Relaxed structures from a DFT study of interstitial F at the 1/2⟨111⟩ screw dislocation in Nb (Im-3m)

They can include metastable forms and reference structures, such as a clean host or a free molecule. Learned potentials proposed many of the starting structures, and made any amorphous part.

The defect in the perfect supercell (FNb216), relaxed in PBEsol with the first 24 atoms held:
217
Lattice="21.3781 0 -0.9448 12.0252 20.8283 0 0 0 8.5031" pbc="T T T"
Nb 8.017 9.257 0
Nb 20.042 16.2 0
Nb 10.689 9.257 0.945
Nb 14.698 11.571 0.945
Nb 18.706 13.886 0.945
Nb 9.353 6.943 1.89
Nb 25.387 11.571 1.89
Nb 21.378 13.886 1.89
Nb 8.017 9.257 2.834
Nb 20.042 16.2 2.834
Nb 10.689 9.257 3.779
Nb 14.698 11.571 3.779
Nb 18.706 13.886 3.779
Nb 9.353 6.943 4.724
Nb 25.387 11.571 4.724
Nb 21.378 13.886 4.724
Nb 8.017 9.257 5.669
Nb 20.042 16.2 5.669
Nb 10.689 9.257 6.614
Nb 14.698 11.571 6.614
Nb 18.706 13.886 6.614
Nb 9.353 6.943 7.558
Nb 25.387 11.571 7.558
Nb 21.378 13.886 7.558
Nb 27.981 20.792 -0.052
Nb 8.018 0.001 0.001
Nb 4.005 2.306 0.014
Nb 12.027 2.323 0
Nb 20.059 2.346 -0.025
Nb 8.016 4.623 -0.002
Nb 16.025 4.619 0.019
Nb 12.019 6.947 0.001
Nb 4.023 6.956 0.019
Nb 20.035 6.969 0.029
Nb 16.027 9.255 0.005
Nb 24.057 9.269 0.011
Nb 12.029 11.57 0
Nb 20.036 11.576 0.004
Nb 16.036 13.885 -0.001
Nb 24.042 13.881 -0.006
Nb 28.028 16.144 -0.033
Nb 12.027 16.192 -0.017
Nb 16.042 18.513 -0.002
Nb 24.037 18.51 -0.003
Nb 30.553 20.525 0.677
Nb 10.688 0.008 0.945
Nb 6.68 2.308 0.946
Nb 14.681 2.324 0.94
Nb 10.683 4.63 0.943
Nb 6.687 6.941 0.948
Nb 14.687 6.943 0.945
Nb 6.682 11.563 0.939
Nb 10.695 13.873 0.94
Nb 26.716 13.874 0.932
Nb 14.706 16.204 0.943
Nb 22.704 16.198 0.942
Nb 10.695 18.429 0.89
Nb 18.711 18.514 0.945
Nb 26.687 18.486 0.918
Nb 2.695 4.637 0.973
Nb 18.704 4.648 0.967
Nb 22.727 6.968 0.982
Nb 18.696 9.267 0.953
Nb 22.713 11.576 0.951
Nb 14.691 20.818 0.962
Nb 13.351 0.003 1.884
F 19.373 1.157 1.89
Nb 1.351 2.324 1.913
Nb 9.351 2.315 1.888
Nb 17.328 2.338 1.888
Nb 5.358 4.626 1.897
Nb 13.346 4.635 1.89
Nb 21.426 4.71 1.917
Nb 17.36 6.951 1.896
Nb 5.349 9.259 1.896
Nb 13.358 9.258 1.892
Nb 21.372 9.278 1.905
Nb 9.357 11.563 1.887
Nb 17.365 11.572 1.888
Nb 13.371 13.885 1.888
Nb 9.348 16.156 1.863
Nb 17.375 16.197 1.887
Nb 25.366 16.194 1.873
Nb 29.347 18.433 1.862
Nb 13.38 18.505 1.884
Nb 21.376 18.52 1.889
Nb 17.375 20.822 1.887
Nb 8.019 0 2.836
Nb 4.019 2.312 2.84
Nb 12.021 2.32 2.837
Nb 8.02 4.623 2.835
Nb 16.016 4.637 2.84
Nb 12.021 6.946 2.837
Nb 16.025 9.258 2.836
Nb 24.058 9.269 2.847
Nb 12.031 11.57 2.836
Nb 20.038 11.58 2.837
Nb 8.024 13.865 2.818
Nb 16.037 13.884 2.832
Nb 24.046 13.883 2.828
Nb 12.036 16.192 2.828
Nb 28.046 16.174 2.797
Nb 16.049 18.507 2.834
Nb 24.038 18.516 2.827
Nb 12.067 20.804 2.836
Nb 28.044 20.818 2.811
Nb 4.03 6.949 2.851
Nb 20.047 6.986 2.861
Nb 20.22 2.618 3.101
Nb 10.69 0.007 3.778
Nb 6.682 2.307 3.779
Nb 14.705 2.324 3.761
Nb 10.685 4.629 3.779
Nb 2.708 4.657 3.806
Nb 18.7 4.713 3.834
Nb 6.691 6.945 3.782
Nb 14.689 6.939 3.781
Nb 22.746 6.998 3.812
Nb 18.701 9.27 3.784
Nb 6.683 11.566 3.773
Nb 22.713 11.58 3.785
Nb 10.7 13.876 3.771
Nb 26.717 13.873 3.768
Nb 14.708 16.199 3.779
Nb 22.709 16.202 3.776
Nb 10.691 18.494 3.757
Nb 18.712 18.513 3.781
Nb 26.7 18.505 3.751
Nb 14.714 20.818 3.784
Nb 30.714 20.797 3.803
Nb 13.365 0.009 4.709
Nb 9.352 2.314 4.723
Nb 17.373 2.333 4.729
Nb 5.358 4.633 4.727
Nb 13.353 4.63 4.726
Nb 17.369 6.95 4.741
Nb 5.354 9.261 4.73
Nb 13.359 9.258 4.726
Nb 21.382 9.289 4.742
Nb 9.359 11.567 4.72
Nb 17.366 11.572 4.724
Nb 13.368 13.887 4.719
Nb 9.361 16.173 4.695
Nb 17.376 16.195 4.723
Nb 25.372 16.186 4.705
Nb 13.371 18.524 4.706
Nb 21.379 18.52 4.726
Nb 29.376 18.475 4.679
Nb 17.368 20.82 4.724
Nb 1.415 2.35 4.776
Nb 21.438 4.73 4.8
Nb 28.046 16.177 5.638
Nb 32.055 18.498 5.625
Nb 28.054 20.809 5.628
Nb 0.016 0.01 5.673
Nb 8.02 0.001 5.669
Nb 4.015 2.317 5.686
Nb 12.029 2.32 5.668
Nb 20.068 2.36 5.744
Nb 8.018 4.625 5.669
Nb 16.029 4.626 5.684
Nb 12.02 6.946 5.671
Nb 4.034 6.963 5.688
Nb 20.045 6.992 5.707
Nb 16.026 9.257 5.674
Nb 24.061 9.276 5.688
Nb 12.03 11.571 5.67
Nb 20.039 11.58 5.673
Nb 8.015 13.865 5.65
Nb 16.035 13.886 5.667
Nb 24.042 13.882 5.66
Nb 12.033 16.204 5.654
Nb 16.04 18.507 5.67
Nb 24.046 18.514 5.661
Nb 30.706 20.783 6.538
Nb 10.689 0.008 6.612
Nb 6.682 2.306 6.615
Nb 14.699 2.319 6.602
Nb 10.684 4.628 6.612
Nb 2.712 4.655 6.649
Nb 6.69 6.945 6.618
Nb 14.69 6.941 6.615
Nb 22.727 6.966 6.644
Nb 18.702 9.263 6.623
Nb 6.683 11.562 6.605
Nb 22.713 11.58 6.622
Nb 10.694 13.879 6.605
Nb 26.712 13.867 6.594
Nb 14.705 16.202 6.612
Nb 22.705 16.198 6.609
Nb 18.712 18.515 6.615
Nb 26.684 18.488 6.577
Nb 14.696 20.823 6.625
Nb 22.72 2.334 6.654
Nb 18.718 4.645 6.657
Nb 9.351 16.151 7.52
Nb 25.361 16.18 7.539
Nb 29.335 18.413 7.483
Nb 13.366 18.516 7.543
Nb 25.381 20.825 7.541
Nb 9.35 2.313 7.558
Nb 17.354 2.305 7.554
Nb 5.349 4.628 7.566
Nb 13.355 4.636 7.557
Nb 21.397 4.667 7.603
Nb 17.362 6.939 7.573
Nb 5.353 9.261 7.567
Nb 13.36 9.256 7.56
Nb 21.38 9.277 7.577
Nb 9.357 11.563 7.554
Nb 17.366 11.571 7.557
Nb 13.369 13.886 7.553
Nb 17.375 16.197 7.556
Nb 21.377 18.518 7.558
Nb 17.366 20.823 7.559
Nb 8.013 13.853 8.485
Nb 12.022 20.809 8.498
